Relaxed surfaces of AsTeSe4 (C2/m)

Miller indices refer to the conventional cell with roughly a = 13.3 Å, b = 3.8 Å, c = 6.6 Å, beta = 98.3°. A slab's termination, or an adsorbate's site, needn't be the most stable one. Unless it was free, the lattice is the bulk crystal's, which may come from another functional.

A (100) slab (3 As, 12 Se and 3 Te atoms), relaxed in r2SCAN+D4:
18
Lattice="3.7562 0 0 0 6.4999 0 0 0 29.9811" pbc="T T F"
Se 0 2.313 7.13
Se 1.878 5.374 7.187
Te 1.878 1.132 8.787
As 0 4.381 8.795
Se 1.878 3.381 10.404
Se 0 6.462 10.454
Se 1.878 1.253 13.326
Se 0 4.327 13.381
Te 0 0.078 14.991
As 1.878 3.328 14.991
Se 0 2.33 16.6
Se 1.878 5.403 16.656
Se 0 0.194 19.527
Se 1.878 3.275 19.578
As 0 2.275 21.186
Te 1.878 5.525 21.194
Se 1.878 1.282 22.794
Se 0 4.344 22.851

A (201) slab (8 As, 32 Se and 8 Te atoms), relaxed in r2SCAN+D4 with the first 22 atoms held:
48
Lattice="7.5124 0 0 1.8781 9.771 0 0 0 30.741" pbc="T T F"
As 1.878 0.283 11.865
As 5.634 0.283 11.865
Se 1.878 8.262 12.479
Se 5.634 8.262 12.479
Se 1.878 4.762 13.381
Se 5.634 4.762 13.381
Te 3.756 2.797 13.925
Te 7.512 2.797 13.925
Se 1.878 0.831 14.469
Se 5.634 0.831 14.469
Se 3.756 7.103 15.37
Se 7.512 7.103 15.37
As 1.878 5.31 15.985
As 5.634 5.31 15.985
Se 3.756 3.518 16.6
Se 7.512 3.518 16.6
Se 3.756 0.018 17.501
Se 7.512 0.018 17.501
Te 3.756 7.824 18.045
Te 7.512 7.824 18.045
Se 1.878 5.858 18.589
Se 5.634 5.858 18.589
Se 2.33 6.654 7.198
As 3.691 4.924 8.054
Se 2.028 3.189 8.234
As 7.609 4.586 8.25
Se 6.265 2.733 9.005
Se 7.505 9.382 9.188
Se 3.866 9.495 9.295
Te 1.953 7.525 9.849
Te 5.672 7.603 9.815
Se 3.757 5.513 10.455
Se 7.633 5.556 10.489
Se 7.462 2.141 11.055
Se 3.722 2.053 11.289
Se 1.85 2.441 19.616
Se 5.627 2.77 19.986
As 3.76 0.484 20.099
As 7.512 0.503 20.104
Se 7.486 8.559 20.733
Se 3.758 8.641 20.762
Se 3.648 5.15 21.707
Se 7.638 5.164 21.736
Te 1.848 2.96 22.1
Te 5.602 2.872 22.483
Se 3.707 1.041 22.829
Se 7.556 1.042 22.817
Se 1.903 6.12 22.988

A (310) slab (20 As, 80 Se and 20 Te atoms), relaxed in r2SCAN+D4 with the first 48 atoms held:
120
Lattice="8.4396 0 0 3.2569 25.7947 0 0 0 28.9696" pbc="T T F"
Se 3.478 1.631 12.078
Se 4.292 8.08 12.078
Se 5.107 14.529 12.078
Se 5.921 20.977 12.078
As 0.917 0.95 12.382
As 1.731 7.399 12.382
As 2.545 13.847 12.382
As 3.359 20.296 12.382
Se 6.795 0.268 12.687
Se 7.609 6.717 12.687
Se 8.423 13.166 12.687
Se 9.237 19.614 12.687
Se 2.694 5.186 13.504
Se 3.508 11.634 13.504
Se 4.323 18.083 13.504
Se 5.137 24.532 13.504
Te 8.509 4.333 13.772
Te 9.324 10.781 13.772
Te 10.138 17.23 13.772
Te 10.952 23.679 13.772
Se 5.885 3.479 14.039
Se 6.699 9.928 14.039
Se 7.514 16.377 14.039
Se 8.328 22.825 14.039
Se 0.97 1.948 14.856
Se 1.785 8.397 14.856
Se 2.599 14.845 14.856
Se 3.413 21.294 14.856
As 6.848 1.266 15.161
As 7.663 7.715 15.161
As 8.477 14.164 15.161
As 9.291 20.613 15.161
Se 4.287 0.585 15.466
Se 5.101 7.034 15.466
Se 5.915 13.482 15.466
Se 6.73 19.931 15.466
Se 8.626 5.502 16.283
Se 9.44 11.951 16.283
Se 10.254 18.4 16.283
Se 11.069 24.848 16.283
Te 6.002 4.649 16.55
Te 6.816 11.098 16.55
Te 7.63 17.547 16.55
Te 8.444 23.995 16.55
Se 3.377 3.796 16.818
Se 4.192 10.245 16.818
Se 5.006 16.693 16.818
Se 5.82 23.142 16.818
Se 6.03 13.744 6.003
Se 4.106 6.104 7.046
Se 4.369 12.53 7.107
Se 6.852 25.312 7.084
Se 5.815 0.272 7.163
Se 7.641 14.328 7.551
Te 4.916 3.806 7.976
Te 5.913 10.147 8.158
Se 3.462 9.384 8.252
Se 4.411 16.272 8.3
Te 7 16.793 8.289
Se 2.532 2.842 8.396
Se 5.29 22.175 8.36
Te 7.741 22.978 8.391
Se 9.73 16.442 8.882
Se 6.783 7.938 9.119
Se 6.047 1.411 9.22
As 4.377 7.087 9.29
Se 8.415 20.531 9.35
As 4.869 13.589 9.629
As 3.421 0.709 9.754
As 6.07 20.092 9.801
Se 4.186 25.755 9.849
Se 1.642 6.407 9.921
Se 2.573 12.924 9.893
Se 3.216 19.325 10.005
Se 5.453 4.84 10.252
Se 6.201 11.509 10.347
Se 7.805 24.163 10.674
Se 6.819 17.603 10.839
Te 4.203 17.058 10.936
Te 2.555 4.167 10.979
Te 5.002 23.471 11.024
Te 3.451 10.32 11.092
Se 8.514 3.202 11.194
Se 9.345 9.659 11.152
Se 9.62 15.953 11.154
Se 10.902 22.545 11.201
As 4.343 1.692 17.707
Se 6.796 2.218 17.685
Se 8.443 15.129 17.694
Se 7.522 8.61 17.788
Se 9.452 21.525 17.782
As 5.24 7.849 17.931
As 6.086 14.302 17.884
As 6.775 20.698 17.94
Se 4.192 20.185 18.204
Se 1.595 0.88 18.28
Se 3.186 13.631 18.286
Se 6.889 12.204 19.036
Se 6.046 5.692 19.117
Se 7.662 18.589 19.06
Te 5.875 24.297 19.151
Te 4.119 11.209 19.262
Te 4.925 17.621 19.261
Se 8.286 25.041 19.261
Te 3.322 5.075 19.532
Se 1.551 10.424 19.666
Se 2.429 16.79 19.767
Se 0.815 3.946 19.977
Se 1.668 8.13 20.082
Se 9.564 21.653 20.191
As 3.356 14.69 20.444
As 1.834 1.903 20.476
Se 4.15 2.833 20.459
Se 5.276 8.965 20.54
Se 5.721 15.351 20.515
Se 3.077 22.864 20.527
As 4.377 20.837 20.561
Se 6.55 21.778 20.582
As 3.33 8.269 21.806
Se 3.606 5.934 22.06
